Relaxed surfaces of ScLuRh4Mg4 (Cmmm)

Miller indices refer to the conventional cell with roughly a = 4.6 Å, b = 16.5 Å, c = 4.6 Å. A slab's termination, or an adsorbate's site, needn't be the most stable one. Unless it was free, the lattice is the bulk crystal's, which may come from another functional.

A (010) slab with H added as an adsorbate (HLu2Mg8Rh8Sc2), relaxed in RPBE with the first 12 atoms held:
21
Lattice="4.6337 4.6354 0 -4.6337 4.6354 0 0 0 21.561" pbc="T T F"
Mg 0 2.318 6.431
Mg -2.317 4.635 6.395
Mg 2.317 4.635 6.395
Mg 0 6.953 6.431
Rh 0 0 7.847
Rh -2.317 2.318 7.847
Rh 2.317 2.318 7.847
Rh 0 4.635 7.847
Sc 0 2.318 9.531
Lu -2.317 4.635 9.531
Lu 2.317 4.635 9.531
Sc 0 6.953 9.531
Rh 0 -0.001 11.202
Rh 2.316 2.317 11.203
Rh 0 4.634 11.203
Rh 2.315 6.951 11.312
Mg 0.034 2.316 12.63
Mg -0.035 6.952 12.63
Mg 2.316 4.596 12.666
Mg -2.318 4.672 12.665
H -2.316 2.318 13.034

A (010) slab with H added as an adsorbate (HLu2Mg8Rh8Sc2), relaxed in RPBE with the first 12 atoms held:
21
Lattice="4.6337 4.6354 0 -4.6337 4.6354 0 0 0 21.561" pbc="T T F"
Mg 0 2.318 6.431
Mg -2.317 4.635 6.395
Mg 2.317 4.635 6.395
Mg 0 6.953 6.431
Rh 0 0 7.847
Rh -2.317 2.318 7.847
Rh 2.317 2.318 7.847
Rh 0 4.635 7.847
Sc 0 2.318 9.531
Lu -2.317 4.635 9.531
Lu 2.317 4.635 9.531
Sc 0 6.953 9.531
Rh 0.027 0.041 11.15
Rh 2.276 2.291 11.15
Rh 0.029 4.691 11.256
Rh 2.262 6.924 11.256
Mg -0.03 2.348 12.595
Mg -2.307 4.626 12.642
Mg 2.387 4.565 12.78
Mg -0.086 7.039 12.76
H 3.472 3.48 14.028

A (010) slab with O added as an adsorbate (Lu2Mg8ORh8Sc2), relaxed in RPBE with the first 12 atoms held:
21
Lattice="4.6337 4.6354 0 -4.6337 4.6354 0 0 0 21.561" pbc="T T F"
Mg 0 2.318 6.431
Mg -2.317 4.635 6.395
Mg 2.317 4.635 6.395
Mg 0 6.953 6.431
Rh 0 0 7.847
Rh -2.317 2.318 7.847
Rh 2.317 2.318 7.847
Rh 0 4.635 7.847
Sc 0 2.318 9.531
Lu -2.317 4.635 9.531
Lu 2.317 4.635 9.531
Sc 0 6.953 9.531
Rh 2.317 2.318 10.964
Rh 0 0 11.219
Rh 0 4.635 11.219
Rh -2.316 2.318 11.32
Mg 0.154 2.318 12.716
Mg -0.152 6.953 12.716
Mg 2.317 4.472 12.75
Mg -2.317 4.799 12.75
O -2.312 6.953 13.255
